Relaxed surfaces of HoPtAs (P63/mmc)

Miller indices refer to the conventional cell with roughly a = 4.3 Å, c = 15.2 Å. A slab's termination, or an adsorbate's site, needn't be the most stable one. Unless it was free, the lattice is the bulk crystal's, which may come from another functional.

A (0001) slab (8 As, 8 Ho and 8 Pt atoms), relaxed in RPBE:
24
Lattice="4.3185 0 0 0 7.4799 0 0 0 30.7052" pbc="T T F"
Ho 0 0.144 8.136
As 2.159 6.111 9.171
As 0 2.574 9.474
Pt 0 5.053 9.728
Pt 2.159 1.195 9.826
Ho 2.159 3.744 11.42
Ho 0 7.469 11.56
Pt 2.159 1.249 13.279
Pt 0 4.983 13.282
As 0 2.497 13.59
As 2.159 6.228 13.551
Ho 2.159 3.739 15.335
Ho 0 0.001 15.37
As 2.159 1.243 17.115
As 0 4.991 17.155
Pt 0 2.491 17.426
Pt 2.159 6.237 17.423
Ho 2.159 3.751 19.146
Ho 0 7.476 19.285
Pt 0 2.545 20.88
Pt 2.159 6.167 20.977
As 2.159 1.166 21.231
As 0 5.109 21.534
Ho 2.159 3.596 22.569

A (0001) slab with N added as an adsorbate (16 As, 16 Ho, 1 N and 16 Pt atoms), relaxed in RPBE with the first 38 atoms held:
49
Lattice="4.3185 7.4799 0 -4.3185 7.4799 0 0 0 30.7052" pbc="T T F"
Ho 0 0.144 6.886
Ho 0 7.624 6.886
As -2.159 6.111 7.921
As 2.159 6.111 7.921
As 0 2.574 8.224
As 0 10.054 8.224
Pt 0 5.053 8.478
Pt 0 12.533 8.478
Pt -2.159 8.674 8.576
Pt 2.159 8.674 8.576
Ho -2.159 3.744 10.17
Ho 2.159 3.744 10.17
Ho 0 7.469 10.31
Ho 0 14.949 10.31
Pt 0 4.983 12.032
Pt -2.159 8.729 12.029
Pt 2.159 8.729 12.029
Pt 0 12.463 12.032
As 0 2.497 12.34
As -2.159 6.228 12.301
As 2.159 6.228 12.301
As 0 9.977 12.34
Ho 0 0.001 14.12
Ho -2.159 3.739 14.085
Ho 2.159 3.739 14.085
Ho 0 7.481 14.12
As 0 4.991 15.905
As -2.159 8.723 15.865
As 2.159 8.723 15.865
As 0 12.471 15.905
Pt 0 2.491 16.176
Pt -2.159 6.237 16.173
Pt 2.159 6.237 16.173
Pt 0 9.971 16.176
Ho -2.159 3.751 17.896
Ho 2.159 3.751 17.896
Ho 0 7.476 18.035
Ho 0 14.956 18.035
Pt 0 9.978 19.509
Pt 0 2.535 19.63
Pt -2.138 6.153 19.764
Pt 2.139 6.153 19.764
As -2.173 8.655 20.005
As 2.173 8.655 20.005
As 0 12.528 20.034
As 0 5.011 20.319
Ho -2 11.11 21.469
Ho 2 11.11 21.469
N 0 11.905 21.88

A (0001) slab with N added as an adsorbate (16 As, 16 Ho, 1 N and 16 Pt atoms), relaxed in RPBE with the first 38 atoms held:
49
Lattice="4.3185 7.4799 0 -4.3185 7.4799 0 0 0 30.7052" pbc="T T F"
Ho 0 0.144 6.886
Ho 0 7.624 6.886
As -2.159 6.111 7.921
As 2.159 6.111 7.921
As 0 2.574 8.224
As 0 10.054 8.224
Pt 0 5.053 8.478
Pt 0 12.533 8.478
Pt -2.159 8.674 8.576
Pt 2.159 8.674 8.576
Ho -2.159 3.744 10.17
Ho 2.159 3.744 10.17
Ho 0 7.469 10.31
Ho 0 14.949 10.31
Pt 0 4.983 12.032
Pt -2.159 8.729 12.029
Pt 2.159 8.729 12.029
Pt 0 12.463 12.032
As 0 2.497 12.34
As -2.159 6.228 12.301
As 2.159 6.228 12.301
As 0 9.977 12.34
Ho 0 0.001 14.12
Ho -2.159 3.739 14.085
Ho 2.159 3.739 14.085
Ho 0 7.481 14.12
As 0 4.991 15.905
As -2.159 8.723 15.865
As 2.159 8.723 15.865
As 0 12.471 15.905
Pt 0 2.491 16.176
Pt -2.159 6.237 16.173
Pt 2.159 6.237 16.173
Pt 0 9.971 16.176
Ho -2.159 3.751 17.896
Ho 2.159 3.751 17.896
Ho 0 7.476 18.035
Ho 0 14.956 18.035
Pt 0 2.484 19.496
Pt -2.217 6.211 19.745
Pt 2.217 6.211 19.745
Pt 0 10.006 19.688
As 0 5.06 19.758
As -2.148 8.694 20.014
As 2.148 8.694 20.014
As 0 12.462 20.227
Ho -1.728 3.667 21.684
Ho 1.728 3.667 21.684
N 0 3.648 22.759
